Relaxed structures: R3m InSe(0001) on Fm-3m Mg2Sn(111)

4 cells of InSe(0001) on 3 of Mg2Sn(111), with [11-20] along [1-21]; the film is strained by +2.6% and +2.6% in the plane and −1.7% along its normal. The learned potential PET-MAD placed the film on the substrate, for up to three pairs of terminations. DFT then relaxed up to 6 Å on each side of the interface, with the rest of the substrate held and the rest of the film rigid, and the same atoms of each slab alone.

The interface (24 In, 36 Mg, 24 Se and 18 Sn atoms), relaxed in r2SCAN+rVV10:
102
Lattice="0 8.2516 0 -7.1461 -4.1258 0 0 0 60.48" pbc="T T F"
Mg -4.762 -0.001 7.434
Mg -7.144 4.125 7.434
Mg -2.38 4.125 7.434
Sn -2.382 1.374 8.084
Sn -4.764 5.499 8.084
Sn 0 5.499 8.084
Mg -7.143 -1.377 9.173
Mg -4.761 2.749 9.173
Mg -2.379 6.875 9.173
Mg -7.143 1.374 11.056
Mg -2.379 1.374 11.056
Mg -4.761 5.5 11.056
Sn -2.382 -1.375 12.062
Sn -4.764 2.75 12.062
Sn 0 2.751 12.062
Mg -4.764 0 13.035
Mg 0 0 13.035
Mg -2.382 4.126 13.035
Mg -2.382 -1.375 14.98
Mg -4.764 2.75 14.98
Mg 0 2.751 14.98
Sn -4.764 0 15.952
Sn 0 0 15.952
Sn -2.382 4.126 15.952
Mg -4.764 -2.751 16.925
Mg -2.382 1.375 16.925
Mg 0 5.501 16.925
Mg -4.764 0 18.869
Mg 0 0 18.869
Mg -2.382 4.126 18.869
Sn -4.764 -2.751 19.842
Sn -2.382 1.375 19.842
Sn 0 5.501 19.842
Mg -2.382 -1.375 20.814
Mg -4.764 2.75 20.814
Mg 0 2.751 20.814
Mg -4.764 -2.751 22.759
Mg -2.382 1.375 22.759
Mg 0 5.501 22.759
Sn -2.382 -1.375 23.732
Sn -4.764 2.75 23.732
Sn 0 2.75 23.732
Mg -4.764 0.01 24.735
Mg -7.137 4.121 24.74
Mg -2.391 4.121 24.735
Mg -7.134 -1.383 26.681
Mg -4.751 2.743 26.653
Mg -2.368 6.87 26.681
Sn -4.745 0.03 27.674
Sn -7.096 4.095 27.682
Sn -2.401 4.099 27.671
Mg -4.75 -2.711 28.514
Mg -2.325 1.349 28.515
Mg -0.025 5.463 28.518
Se -4.734 -1.488 31.189
Se -1.264 0.736 31.178
Se -4.734 2.743 31.16
Se -1.067 4.868 31.197
In -7.12 -1.384 32.425
In -3.611 0.68 32.44
In -7.085 2.822 32.437
In -3.506 4.753 32.438
In -7.128 -1.395 35.233
In -3.568 0.66 35.242
In -7.128 2.744 35.239
In -3.543 4.786 35.242
Se -4.746 -1.394 36.432
Se -1.173 0.669 36.432
Se -4.746 2.732 36.432
Se -1.173 4.795 36.432
Se -5.935 0.671 39.502
Se -2.362 2.734 39.502
Se -5.935 4.797 39.502
Se -2.362 6.86 39.502
In -4.745 -1.392 40.714
In -1.172 0.671 40.714
In -4.745 2.734 40.714
In -1.172 4.797 40.714
In -4.745 -1.395 43.509
In -1.172 0.668 43.509
In -4.745 2.731 43.509
In -1.172 4.794 43.509
Se -5.937 0.669 44.721
Se -2.364 2.732 44.721
Se -5.937 4.795 44.721
Se -2.364 6.858 44.721
Se -7.126 -1.392 47.791
Se -3.553 0.671 47.791
Se -7.126 2.734 47.791
Se -3.553 4.797 47.791
In -5.936 0.671 49.003
In -2.363 2.734 49.003
In -5.936 4.797 49.003
In -2.363 6.86 49.003
In -5.934 0.669 51.798
In -2.361 2.732 51.798
In -5.934 4.795 51.798
In -2.361 6.858 51.798
Se -7.125 -1.392 53.013
Se -3.552 0.671 53.013
Se -7.125 2.734 53.013
Se -3.552 4.796 53.013

The strained slab of R3m InSe(0001) alone (24 In and 24 Se atoms), relaxed in r2SCAN+rVV10:
48
Lattice="0 8.2516 0 -7.1461 -4.1258 0 0 0 35.84" pbc="T T F"
Se -4.741 -1.371 7.019
Se -1.167 0.692 7.019
Se -4.741 2.755 7.019
Se -1.167 4.818 7.019
In -7.122 -1.371 8.233
In -3.549 0.692 8.233
In -7.122 2.755 8.233
In -3.549 4.818 8.233
In -7.125 -1.369 11.03
In -3.552 0.694 11.03
In -7.125 2.757 11.03
In -3.552 4.82 11.03
Se -4.743 -1.368 12.239
Se -1.17 0.695 12.239
Se -4.743 2.758 12.239
Se -1.17 4.821 12.239
Se -5.932 0.697 15.31
Se -2.359 2.76 15.31
Se -5.932 4.822 15.31
Se -2.359 6.885 15.31
In -4.742 -1.366 16.522
In -1.169 0.697 16.522
In -4.742 2.76 16.522
In -1.169 4.823 16.522
In -4.743 -1.369 19.316
In -1.17 0.694 19.316
In -4.743 2.757 19.316
In -1.17 4.819 19.316
Se -5.934 0.695 20.528
Se -2.361 2.758 20.528
Se -5.934 4.821 20.528
Se -2.361 6.883 20.528
Se -7.123 -1.366 23.599
Se -3.55 0.697 23.599
Se -7.123 2.76 23.599
Se -3.55 4.822 23.599
In -5.933 0.697 24.811
In -2.36 2.76 24.811
In -5.933 4.823 24.811
In -2.36 6.886 24.811
In -5.931 0.695 27.606
In -2.358 2.758 27.606
In -5.931 4.821 27.606
In -2.358 6.883 27.606
Se -7.122 -1.366 28.821
Se -3.549 0.696 28.821
Se -7.122 2.759 28.821
Se -3.549 4.822 28.821
